Relaxed structures from a DFT study of Ge on W's site at the 1/2⟨111⟩ edge dislocation in W (Im-3m)

They can include metastable forms and reference structures, such as a clean host or a free molecule. Learned potentials proposed many of the starting structures, and made any amorphous part.

The defect in the dipole's cell (GeW608), relaxed in PBEsol with the first 428 atoms held:
609
Lattice="39.8148 0 0 0.4843 31.2347 -2.5757 0 0 7.7272" pbc="T T T"
W 0.711 15.689 -1.291
W 3.355 15.82 -1.294
W 16.659 15.759 -1.286
W 6.01 15.929 -1.294
W 14.012 15.882 -1.284
W 8.679 15.984 -1.291
W 11.351 15.967 -1.287
W 0.592 20.234 -1.29
W 3.272 20.339 -1.292
W 16.762 20.297 -1.286
W 5.967 20.417 -1.292
W 11.377 20.444 -1.288
W 14.076 20.389 -1.286
W 8.672 20.455 -1.29
W 0.388 24.712 -1.285
W 3.152 24.807 -1.289
W 16.925 24.777 -1.291
W 5.909 24.88 -1.291
W 8.663 24.918 -1.29
W 11.415 24.911 -1.289
W 14.168 24.861 -1.289
W 37.164 28.962 -1.287
W 40.011 29.091 -1.287
W 3.028 29.21 -1.289
W 17.08 29.177 -1.29
W 5.849 29.31 -1.29
W 14.257 29.289 -1.29
W 8.653 29.368 -1.291
W 11.45 29.361 -1.29
W 5.374 9.097 -0.057
W 7.901 9.272 -0.063
W 0.574 0.068 -0.001
W 17.627 0.074 -0.002
W 3.426 0.197 -0.001
W 14.772 0.211 -0.003
W 6.273 0.311 -0.003
W 11.928 0.324 0
W 9.102 0.365 -0.002
W 26.237 4.12 -0.001
W 29.012 4.095 0
W 31.789 4.123 0.001
W 23.455 4.192 0
W 34.573 4.195 0
W 20.657 4.295 0.002
W 37.372 4.295 -0.003
W 0.37 4.408 -0.006
W 17.84 4.415 0.005
W 3.21 4.536 -0.01
W 14.991 4.553 0.006
W 6.105 4.687 -0.01
W 12.079 4.715 -0.001
W 9.093 4.819 0
W 23.569 8.638 -0.002
W 26.292 8.576 -0.002
W 29.019 8.553 -0.001
W 31.748 8.574 0.001
W 34.474 8.634 0.002
W 20.855 8.729 0.001
W 37.193 8.722 -0.002
W 18.154 8.838 0.008
W 39.901 8.827 -0.008
W 2.76 8.949 -0.023
W 15.489 8.968 0.026
W 10.375 9.293 0.041
W 37.052 13.234 0.002
W 21.007 13.252 -0.003
W 18.364 13.384 -0.001
W 39.701 13.363 0
W 2.523 13.502 -0.004
W 15.731 13.528 0.002
W 5.157 13.643 -0.005
W 7.801 13.742 -0.004
W 13.098 13.666 0.002
W 10.452 13.753 0
W 39.592 17.923 -0.003
W 2.43 18.047 -0.005
W 5.097 18.148 -0.005
W 15.82 18.071 0.002
W 7.779 18.21 -0.003
W 10.468 18.217 0
W 13.151 18.166 0.002
W 39.41 22.452 0.003
W 2.308 22.552 -0.002
W 5.031 22.632 -0.004
W 15.933 22.578 -0.001
W 7.758 22.681 -0.003
W 10.486 22.687 -0.001
W 13.212 22.651 0
W 39.164 26.873 0.003
W 2.158 26.983 0
W 16.072 27.02 -0.002
W 4.952 27.076 -0.002
W 7.733 27.134 -0.003
W 10.508 27.145 -0.002
W 13.285 27.104 -0.001
W 21.919 31.124 0
W 36.119 31.087 -0.002
W 38.972 31.217 -0.001
W 12.895 9.13 0.063
W 7.845 6.914 1.249
W 25.276 1.925 1.288
W 28.078 1.872 1.288
W 30.875 1.887 1.288
W 22.458 2.027 1.288
W 33.685 1.962 1.288
W 36.509 2.071 1.286
W 19.623 2.152 1.289
W 39.346 2.193 1.285
W 2.385 2.325 1.284
W 16.77 2.29 1.288
W 13.895 2.44 1.286
W 5.261 2.468 1.286
W 8.141 2.579 1.282
W 11.014 2.568 1.288
W 28.098 6.325 1.287
W 30.85 6.332 1.288
W 22.591 6.436 1.289
W 25.346 6.362 1.287
W 33.605 6.383 1.288
W 19.829 6.534 1.292
W 36.365 6.465 1.286
W 17.058 6.646 1.3
W 39.13 6.564 1.281
W 2.091 6.674 1.271
W 4.908 6.789 1.259
W 14.248 6.765 1.31
W 11.331 6.902 1.325
W 25.418 10.831 1.284
W 28.12 10.79 1.286
W 30.826 10.796 1.288
W 33.528 10.847 1.29
W 22.728 10.913 1.284
W 36.219 10.936 1.29
W 20.054 11.022 1.287
W 38.894 11.047 1.287
W 17.401 11.149 1.293
W 1.731 11.175 1.279
W 4.355 11.326 1.27
W 14.775 11.3 1.302
W 6.958 11.479 1.267
W 9.565 11.543 1.288
W 12.173 11.461 1.306
W 38.766 15.598 1.287
W 1.592 15.734 1.284
W 17.539 15.714 1.289
W 14.896 15.844 1.292
W 4.239 15.86 1.281
W 12.24 15.945 1.29
W 6.899 15.955 1.283
W 9.57 15.986 1.287
W 1.483 20.271 1.284
W 4.169 20.369 1.283
W 6.868 20.435 1.285
W 12.278 20.431 1.289
W 14.973 20.361 1.29
W 9.574 20.457 1.287
W 1.309 24.746 1.289
W 4.072 24.835 1.286
W 15.086 24.836 1.286
W 6.828 24.898 1.285
W 9.58 24.921 1.286
W 12.332 24.899 1.287
W 38.115 29.006 1.289
W 1.141 29.131 1.288
W 18.025 29.135 1.285
W 3.97 29.246 1.286
W 6.786 29.336 1.285
W 12.383 29.343 1.285
W 15.196 29.255 1.286
W 9.586 29.374 1.285
W 3.644 8.994 2.544
W 6.228 9.16 2.504
W 8.746 9.3 2.54
W 18.579 0.028 2.575
W 1.525 0.112 2.575
W 4.377 0.238 2.574
W 15.724 0.166 2.573
W 7.218 0.338 2.571
W 12.874 0.291 2.574
W 10.042 0.362 2.574
W 27.163 4.106 2.575
W 29.937 4.099 2.576
W 32.716 4.143 2.576
W 24.384 4.164 2.575
W 35.505 4.226 2.575
W 21.591 4.258 2.577
W 38.308 4.331 2.572
W 1.313 4.449 2.568
W 18.781 4.373 2.579
W 15.946 4.505 2.583
W 4.167 4.583 2.566
W 7.089 4.737 2.574
W 13.058 4.661 2.581
W 10.076 4.81 2.566
W 24.476 8.614 2.573
W 27.2 8.563 2.574
W 29.928 8.555 2.576
W 32.656 8.59 2.577
W 21.758 8.696 2.575
W 35.381 8.661 2.577
W 19.052 8.8 2.581
W 38.098 8.755 2.572
W 0.982 8.865 2.564
W 16.375 8.921 2.593
W 13.754 9.07 2.625
W 11.222 9.255 2.642
W 35.28 13.158 2.579
W 19.244 13.339 2.574
W 37.936 13.276 2.577
W 0.766 13.408 2.574
W 16.608 13.479 2.577
W 3.401 13.55 2.571
W 13.976 13.623 2.578
W 6.037 13.683 2.571
W 11.336 13.732 2.577
W 8.685 13.758 2.573
W 0.66 17.966 2.572
W 16.705 18.033 2.577
W 3.317 18.084 2.57
W 14.043 18.138 2.578
W 5.99 18.174 2.571
W 8.675 18.219 2.573
W 11.364 18.205 2.576
W 0.498 22.487 2.577
W 16.838 22.548 2.574
W 3.215 22.581 2.572
W 14.12 22.63 2.576
W 5.939 22.653 2.572
W 8.667 22.688 2.573
W 11.395 22.68 2.575
W 40.102 26.911 2.577
W 3.09 27.016 2.574
W 17.005 26.986 2.572
W 5.88 27.1 2.573
W 8.658 27.144 2.573
W 11.433 27.137 2.574
W 14.212 27.08 2.574
W 37.07 31.13 2.574
W 20.015 31.216 2.575
W 3.022 6.712 3.841
W 5.87 6.835 3.829
W 5.223 11.382 3.842
W 7.826 11.514 3.846
W 26.212 1.9 3.864
W 29.01 1.869 3.864
W 31.81 1.906 3.864
W 23.399 1.989 3.863
W 34.625 1.996 3.863
W 20.57 2.109 3.864
W 37.454 2.111 3.861
W 0.48 2.236 3.86
W 17.724 2.243 3.864
W 3.342 2.372 3.86
W 14.856 2.39 3.862
W 6.223 2.512 3.862
W 11.973 2.532 3.86
W 9.099 2.584 3.859
W 26.263 6.345 3.862
W 29.015 6.322 3.863
W 31.768 6.345 3.864
W 23.51 6.408 3.863
W 34.524 6.407 3.863
W 20.75 6.499 3.866
W 37.286 6.497 3.86
W 0.238 6.599 3.854
W 17.984 6.607 3.872
W 15.193 6.724 3.884
W 8.96 6.919 3.85
W 12.319 6.864 3.899
W 26.318 10.813 3.861
W 29.022 10.786 3.862
W 31.728 10.808 3.864
W 23.624 10.882 3.859
W 34.427 10.874 3.866
W 20.943 10.983 3.861
W 37.113 10.971 3.865
W 18.283 11.105 3.866
W 39.78 11.088 3.86
W 2.609 11.222 3.852
W 15.648 11.246 3.874
W 13.041 11.413 3.883
W 10.437 11.53 3.874
W 37.005 15.508 3.865
W 39.646 15.643 3.862
W 18.419 15.668 3.863
W 2.473 15.778 3.858
W 15.778 15.802 3.867
W 5.124 15.897 3.857
W 13.127 15.916 3.867
W 7.788 15.974 3.86
W 10.46 15.981 3.864
W 39.518 20.195 3.863
W 2.377 20.306 3.859
W 15.868 20.331 3.865
W 5.068 20.395 3.859
W 7.77 20.447 3.861
W 13.178 20.412 3.865
W 10.476 20.453 3.863
W 39.28 24.678 3.868
W 2.231 24.778 3.863
W 16.005 24.808 3.861
W 4.99 24.859 3.861
W 7.746 24.911 3.861
W 10.498 24.919 3.862
W 13.25 24.882 3.862
W 39.063 29.049 3.864
W 18.971 29.092 3.86
W 2.086 29.171 3.863
W 16.137 29.217 3.861
W 4.91 29.28 3.861
W 13.319 29.319 3.861
W 7.72 29.356 3.861
W 10.518 29.371 3.861
W 16.676 0.12 5.149
W 5.325 0.277 5.149
W 13.822 0.253 5.149
W 8.161 0.356 5.148
W 36.438 4.259 5.149
W 39.246 4.369 5.146
W 2.259 4.491 5.142
W 5.133 4.634 5.141
W 11.078 4.768 5.137
W 25.384 8.593 5.149
W 39.001 8.79 5.146
W 1.873 8.905 5.135
W 4.513 9.043 5.108
W 7.064 9.223 5.073
W 20.125 13.295 5.148
W 1.645 13.455 5.149
W 4.278 13.598 5.146
W 6.918 13.717 5.147
W 38.711 17.879 5.149
W 1.544 18.008 5.147
W 4.206 18.118 5.146
W 6.884 18.195 5.147
W 4.122 22.608 5.147
W 6.848 22.669 5.148
W 17.939 26.949 5.147
W 6.806 27.119 5.148
W 9.583 27.148 5.149
W 15.141 27.052 5.149
W 39.438 0.025 5.15
W 2.475 0.155 5.151
W 10.984 0.347 5.151
W 25.311 4.14 5.151
W 28.088 4.098 5.151
W 30.863 4.108 5.152
W 22.524 4.224 5.152
W 33.644 4.167 5.151
W 19.72 4.334 5.154
W 16.896 4.459 5.158
W 14.028 4.606 5.156
W 8.095 4.783 5.159
W 28.11 8.556 5.15
W 30.838 8.562 5.152
W 33.565 8.611 5.153
W 22.663 8.666 5.15
W 36.287 8.69 5.151
W 19.952 8.763 5.154
W 17.263 8.878 5.163
W 14.616 9.017 5.187
W 12.057 9.2 5.225
W 9.556 9.3 5.156
W 36.167 13.195 5.154
W 38.819 13.319 5.152
W 17.486 13.431 5.151
W 14.854 13.577 5.154
W 12.218 13.703 5.154
W 9.568 13.762 5.15
W 17.589 17.992 5.153
W 14.932 18.106 5.154
W 9.572 18.221 5.15
W 12.259 18.189 5.153
W 1.403 22.52 5.151
W 15.027 22.606 5.151
W 9.577 22.69 5.15
W 12.304 22.668 5.151
W 38.225 26.834 5.155
W 1.223 26.947 5.152
W 4.022 27.047 5.15
W 12.358 27.123 5.15
W 35.168 31.045 5.15
W 20.968 31.17 5.151
W 38.021 31.173 5.15
W 27.145 1.883 6.44
W 29.943 1.875 6.44
W 32.746 1.932 6.439
W 24.338 1.955 6.439
W 35.567 2.032 6.438
W 21.515 2.067 6.44
W 18.675 2.197 6.44
W 38.399 2.151 6.436
W 1.431 2.28 6.436
W 15.814 2.339 6.439
W 4.301 2.42 6.437
W 12.933 2.49 6.436
W 7.182 2.55 6.436
W 10.057 2.582 6.439
W 27.181 6.332 6.438
W 29.933 6.325 6.439
W 24.428 6.383 6.439
W 32.686 6.362 6.44
W 35.444 6.435 6.438
W 21.671 6.467 6.441
W 38.208 6.53 6.435
W 1.163 6.636 6.426
W 18.907 6.569 6.446
W 3.961 6.749 6.413
W 6.849 6.882 6.393
W 27.219 10.799 6.437
W 29.924 10.788 6.439
W 32.629 10.825 6.441
W 21.835 10.947 6.436
W 24.52 10.855 6.435
W 35.324 10.903 6.442
W 38.005 11.008 6.439
W 0.849 11.131 6.433
W 19.167 11.063 6.44
W 16.523 11.196 6.447
W 3.483 11.273 6.424
W 6.089 11.435 6.417
W 8.694 11.537 6.429
W 37.886 15.553 6.44
W 16.128 6.685 6.456
W 13.293 6.811 6.466
W 10.273 6.922 6.451
W 13.906 11.357 6.457
W 11.304 11.501 6.455
W 27.282 19.733 -1.306
W 29.882 19.711 -1.27
W 32.491 19.823 -1.262
W 24.682 19.878 -1.314
W 22.07 20.047 -1.302
W 35.101 19.98 -1.273
W 37.743 20.113 -1.283
W 19.426 20.182 -1.292
W 28.494 24.287 -1.312
W 25.33 24.416 -1.319
W 34.637 24.495 -1.262
W 22.478 24.556 -1.31
W 37.431 24.605 -1.276
W 19.692 24.676 -1.298
W 25.676 28.74 -1.289
W 28.547 28.652 -1.288
W 31.419 28.699 -1.287
W 34.3 28.827 -1.287
W 22.791 28.898 -1.29
W 19.925 29.045 -1.291
W 31.747 24.367 -1.243
W 26.521 22.02 -0.091
W 29.025 13.023 -0.001
W 23.663 13.135 -0.005
W 26.338 13.055 -0.003
W 31.713 13.05 0.002
W 34.389 13.127 0.003
W 26.376 17.536 -0.007
W 29.027 17.481 0.003
W 31.67 17.539 0.006
W 23.739 17.663 -0.008
W 34.311 17.654 0.005
W 21.108 17.812 -0.003
W 36.947 17.791 0.002
W 18.471 17.948 0.001
W 29.001 21.952 -0.003
W 23.972 22.219 -0.046
W 34.06 22.207 0.04
W 36.713 22.338 0.017
W 21.333 22.367 -0.021
W 18.643 22.482 -0.004
W 27.551 26.446 0.001
W 30.519 26.464 -0.006
W 24.59 26.624 -0.008
W 33.47 26.615 0.007
W 21.712 26.781 -0.009
W 36.34 26.752 0.009
W 18.879 26.91 -0.005
W 27.612 30.892 -0.001
W 30.435 30.887 0.001
W 24.777 30.985 -0.002
W 33.272 30.969 0
W 31.498 22.028 0.096
W 25.467 15.323 1.283
W 28.135 15.265 1.286
W 30.809 15.271 1.29
W 22.817 15.44 1.283
W 33.471 15.353 1.293
W 36.122 15.468 1.291
W 20.177 15.575 1.285
W 28.152 19.705 1.279
W 30.758 19.742 1.315
W 25.542 19.816 1.261
W 33.359 19.873 1.313
W 22.942 19.992 1.271
W 35.977 20.026 1.3
W 20.311 20.139 1.281
W 38.627 20.155 1.29
W 17.653 20.261 1.288
W 29.723 24.31 1.322
W 26.309 24.365 1.251
W 32.736 24.416 1.32
W 23.421 24.515 1.263
W 35.574 24.531 1.31
W 20.618 24.638 1.275
W 38.357 24.641 1.296
W 17.848 24.746 1.283
W 26.636 28.698 1.286
W 29.502 28.655 1.29
W 32.377 28.737 1.286
W 23.753 28.844 1.287
W 35.256 28.873 1.289
W 20.878 28.998 1.286
W 27.34 21.965 2.485
W 24.829 22.157 2.509
W 27.234 13.037 2.573
W 29.922 13.026 2.576
W 24.554 13.104 2.571
W 32.608 13.07 2.579
W 21.891 13.21 2.572
W 27.256 17.505 2.57
W 29.908 17.491 2.58
W 24.622 17.621 2.571
W 32.552 17.573 2.582
W 35.19 17.699 2.582
W 21.986 17.761 2.571
W 37.827 17.836 2.576
W 19.352 17.905 2.576
W 32.333 22.104 2.65
W 22.219 22.321 2.552
W 34.935 22.254 2.61
W 19.544 22.446 2.566
W 37.608 22.377 2.585
W 28.544 26.412 2.582
W 31.529 26.523 2.575
W 25.575 26.556 2.571
W 22.666 26.732 2.567
W 34.436 26.665 2.585
W 37.284 26.793 2.582
W 19.819 26.87 2.57
W 25.726 30.945 2.573
W 28.555 30.878 2.575
W 31.379 30.907 2.578
W 34.221 31.006 2.575
W 22.876 31.073 2.575
W 29.808 21.948 2.652
W 26.425 19.782 3.846
W 23.812 19.934 3.842
W 27.337 24.291 3.846
W 24.37 24.468 3.835
W 21.548 24.597 3.848
W 26.356 15.295 3.859
W 29.026 15.258 3.863
W 31.696 15.296 3.867
W 23.699 15.398 3.858
W 34.356 15.388 3.868
W 21.057 15.529 3.86
W 29.022 19.694 3.872
W 31.623 19.781 3.894
W 34.227 19.931 3.884
W 21.193 20.096 3.855
W 36.859 20.07 3.872
W 18.54 20.222 3.862
W 30.805 24.342 3.899
W 33.696 24.457 3.895
W 36.507 24.568 3.879
W 18.769 24.712 3.856
W 27.591 28.667 3.859
W 30.461 28.666 3.867
W 24.714 28.791 3.862
W 33.341 28.782 3.864
W 21.834 28.948 3.862
W 36.213 28.919 3.865
W 25.445 13.077 5.148
W 22.777 13.172 5.147
W 25.494 17.569 5.144
W 22.863 17.713 5.145
W 20.231 17.859 5.15
Ge 28.174 21.952 5.076
W 25.691 22.103 5.07
W 23.106 22.272 5.116
W 20.438 22.406 5.139
W 17.744 22.516 5.147
W 29.531 26.427 5.141
W 26.551 26.5 5.15
W 23.627 26.678 5.144
W 20.763 26.827 5.144
W 26.671 30.915 5.149
W 28.129 13.027 5.15
W 30.818 13.035 5.152
W 33.499 13.097 5.155
W 28.141 17.485 5.151
W 30.794 17.503 5.157
W 33.434 17.611 5.158
W 36.069 17.745 5.155
W 30.64 21.999 5.242
W 33.188 22.158 5.21
W 35.823 22.297 5.173
W 38.505 22.414 5.159
W 32.503 26.567 5.164
W 35.39 26.709 5.161
W 29.494 30.878 5.152
W 32.324 30.934 5.152
W 23.828 31.027 5.151
W 27.245 15.275 6.437
W 29.918 15.26 6.442
W 32.585 15.321 6.444
W 24.584 15.36 6.434
W 35.239 15.427 6.443
W 21.936 15.483 6.435
W 19.298 15.621 6.438
